Relaxed structures: Fm-3m PbS(110) on Fd-3m Ca2Ta2O7(110)

3 cells of PbS(110) on 1 of Ca2Ta2O7(110), with [1-1-2] along [1-10]; the film is strained by +1.1% and +1.1% in the plane and −0.9% along its normal. The learned potential PET-MAD placed the film on the substrate, for up to three pairs of terminations. DFT then relaxed up to 6 Å on each side of the interface, with the rest of the substrate held and the rest of the film rigid, and the same atoms of each slab alone.

The interface (20 Ca, 70 O, 33 Pb, 33 S and 20 Ta atoms), relaxed in r2SCAN+rVV10:
176
Lattice="7.3624 0 0 0 10.412 0 0 0 56" pbc="T T F"
O 1.496 2.85 7.092
O 5.858 2.854 7.095
Ta 7.36 3.796 7.59
Ca 3.674 3.957 7.6
O 1.374 5.404 7.849
O 5.997 5.409 7.849
O 3.683 6.171 9.008
Ca 1.878 1.303 9.213
Ca 5.479 1.301 9.215
O 0.001 7.269 9.317
O 3.68 10.106 9.348
O 3.678 2.781 9.358
O 7.361 3.283 9.391
Ta 1.757 6.418 9.403
Ta 5.605 6.418 9.404
O 7.361 0.306 9.543
O 2.258 7.916 10.559
O 5.108 7.92 10.56
O 1.47 5.216 10.788
O 5.891 5.217 10.789
Ta 3.681 9.238 10.966
Ca 0 9.182 11.098
Ta 0 3.818 11.264
Ca 3.681 3.782 11.321
O 2.255 0.044 11.626
O 5.104 0.046 11.628
O 1.455 2.666 11.61
O 5.905 2.667 11.609
O 0 0.595 13.022
Ta 1.841 1.302 13.022
Ta 5.522 1.302 13.022
O 3.681 2.008 13.022
O 0 4.611 13.022
O 3.681 5.206 13.022
Ca 1.841 6.508 13.022
Ca 5.522 6.508 13.022
O 0 7.809 13.022
O 3.681 8.404 13.022
O 2.261 0 14.442
O 5.101 0 14.442
O 1.42 2.603 14.442
O 5.943 2.603 14.442
Ta 0 3.905 14.863
Ca 3.681 3.905 14.863
Ca 0 9.111 14.863
Ta 3.681 9.111 14.863
O 1.42 5.206 15.283
O 5.943 5.206 15.283
O 2.261 7.809 15.283
O 5.101 7.809 15.283
O 0 0 16.703
Ca 1.841 1.302 16.703
Ca 5.522 1.302 16.703
O 3.681 2.603 16.703
O 0 3.198 16.703
O 3.681 5.801 16.703
Ta 1.841 6.508 16.703
Ta 5.522 6.508 16.703
O 0 7.214 16.703
O 3.681 9.817 16.703
O 1.42 5.206 18.123
O 5.943 5.206 18.123
O 2.261 7.809 18.123
O 5.101 7.809 18.123
Ta 0 3.905 18.544
Ca 3.681 3.905 18.544
Ca 0 9.111 18.544
Ta 3.681 9.111 18.544
O 2.261 0 18.965
O 5.101 0 18.965
O 1.42 2.603 18.965
O 5.943 2.603 18.965
O 0.01 4.696 20.349
O 3.68 5.3 20.302
Ca 1.869 6.639 20.347
Ca 5.5 6.623 20.313
O 7.358 0.638 20.365
Ta 1.849 1.256 20.354
Ta 5.511 1.258 20.358
O 3.677 2.029 20.365
O 3.677 8.492 20.413
O 7.358 7.907 20.486
O 1.44 2.655 21.745
O 2.187 0.038 21.819
O 5.132 0.05 21.812
O 5.919 2.661 21.757
Ca 3.661 3.874 21.968
Ta 0.01 3.848 22.145
Ca 7.354 9.132 22.425
O 5.865 5.281 22.521
Ta 3.657 9.247 22.505
O 1.513 5.279 22.55
O 2.262 7.939 22.912
O 5.127 7.981 22.916
Ca 5.395 1.462 23.897
O 3.627 2.875 23.919
O 0.044 3.373 23.934
Ca 1.859 1.46 23.98
Ta 1.783 6.345 24.04
Ta 5.619 6.391 23.973
O 3.65 10.225 24.04
O 0.024 7.199 24.178
O 7.273 0.211 24.284
O 3.709 6.168 24.386
O 1.479 5.092 25.408
O 5.948 5.194 25.4
Ca 3.845 3.997 25.698
O 5.878 2.541 25.93
Ta 7.332 3.712 26.006
O 1.275 2.326 26.113
Pb 7.174 0.362 26.562
S 2.44 7.871 28.123
S 4.754 0.929 28.24
S 7.318 4.387 28.245
Pb 4.649 6.374 28.35
Pb 2.536 2.637 28.482
S 1.181 1.072 30.096
Pb 1.157 6.418 30.134
S 5.958 7.857 30.136
Pb 3.568 9.616 30.052
Pb 6.037 2.56 30.193
S 3.642 4.561 30.241
S 4.881 0.95 32.345
S 7.309 4.438 32.328
Pb 4.84 6.214 32.326
S 2.347 7.905 32.338
Pb 7.221 9.68 32.337
Pb 2.278 2.796 32.366
S 1.123 1.014 34.369
Pb 6.032 2.749 34.369
S 3.578 4.485 34.369
Pb 1.123 6.22 34.369
S 6.032 7.955 34.369
Pb 3.578 9.691 34.369
S 4.805 1.014 36.451
Pb 2.351 2.749 36.451
S 7.259 4.485 36.451
Pb 4.805 6.22 36.451
S 2.351 7.955 36.451
Pb 7.259 9.691 36.451
S 1.123 1.014 38.533
Pb 6.032 2.749 38.533
S 3.578 4.485 38.533
Pb 1.123 6.22 38.533
S 6.032 7.955 38.533
Pb 3.578 9.691 38.533
S 4.805 1.014 40.616
Pb 2.351 2.749 40.616
S 7.259 4.485 40.616
Pb 4.805 6.22 40.616
S 2.351 7.955 40.616
Pb 7.259 9.691 40.616
S 1.123 1.014 42.698
Pb 6.032 2.749 42.698
S 3.578 4.485 42.698
Pb 1.123 6.22 42.698
S 6.032 7.955 42.698
Pb 3.578 9.691 42.698
S 4.917 0.931 44.68
Pb 2.258 2.816 44.706
S 0.009 4.402 44.68
Pb 4.712 6.287 44.706
S 2.463 7.873 44.68
Pb 7.166 9.757 44.706
Pb 5.979 2.786 46.989
Pb 1.071 6.257 46.989
Pb 3.525 9.727 46.989
S 1.07 1.046 47.061
S 3.524 4.517 47.061
S 5.978 7.988 47.061
S 4.876 0.961 48.814
S 7.33 4.432 48.814
S 2.422 7.903 48.814
Pb 2.132 2.902 48.887
Pb 4.586 6.372 48.887
Pb 7.04 9.843 48.887

The strained slab of Fm-3m PbS(110) alone (33 Pb and 33 S atoms), relaxed in r2SCAN+rVV10:
66
Lattice="7.3624 0 0 0 10.412 0 0 0 34.56" pbc="T T F"
Pb 2.122 2.929 6.927
Pb 4.575 6.399 6.928
Pb 7.029 9.868 6.931
S 4.862 0.985 6.994
S 7.316 4.457 6.993
S 2.409 7.925 6.995
S 1.059 1.073 8.755
Pb 5.968 2.811 8.82
S 3.512 4.543 8.755
Pb 1.057 6.279 8.82
S 5.965 8.015 8.757
Pb 3.514 9.752 8.821
S 4.911 0.954 11.129
Pb 2.25 2.839 11.106
S 0 4.425 11.13
Pb 4.702 6.31 11.106
S 2.453 7.896 11.127
Pb 7.158 9.783 11.106
S 1.109 1.042 13.114
Pb 6.017 2.777 13.114
S 3.563 4.512 13.114
Pb 1.109 6.247 13.114
S 6.017 7.983 13.114
Pb 3.563 9.718 13.114
S 4.79 1.042 15.197
Pb 2.336 2.777 15.197
S 7.244 4.512 15.197
Pb 4.79 6.247 15.197
S 2.336 7.983 15.197
Pb 7.244 9.718 15.197
S 1.109 1.042 17.279
Pb 6.017 2.777 17.279
S 3.563 4.512 17.279
Pb 1.109 6.247 17.279
S 6.017 7.983 17.279
Pb 3.563 9.718 17.279
S 4.79 1.042 19.361
Pb 2.336 2.777 19.361
S 7.244 4.512 19.361
Pb 4.79 6.247 19.361
S 2.336 7.983 19.361
Pb 7.244 9.718 19.361
S 1.109 1.042 21.443
Pb 6.017 2.777 21.443
S 3.563 4.512 21.443
Pb 1.109 6.247 21.443
S 6.017 7.983 21.443
Pb 3.563 9.718 21.443
S 4.903 0.959 23.425
S 7.357 4.429 23.425
S 2.449 7.9 23.425
Pb 2.244 2.843 23.451
Pb 4.698 6.314 23.451
Pb 7.152 9.784 23.451
Pb 5.964 2.813 25.734
Pb 1.056 6.284 25.734
Pb 3.51 9.755 25.734
S 1.056 1.074 25.806
S 3.51 4.545 25.806
S 5.964 8.015 25.806
S 4.861 0.989 27.559
Pb 2.118 2.929 27.633
S 7.315 4.459 27.559
Pb 4.572 6.4 27.633
S 2.407 7.93 27.559
Pb 7.026 9.87 27.633
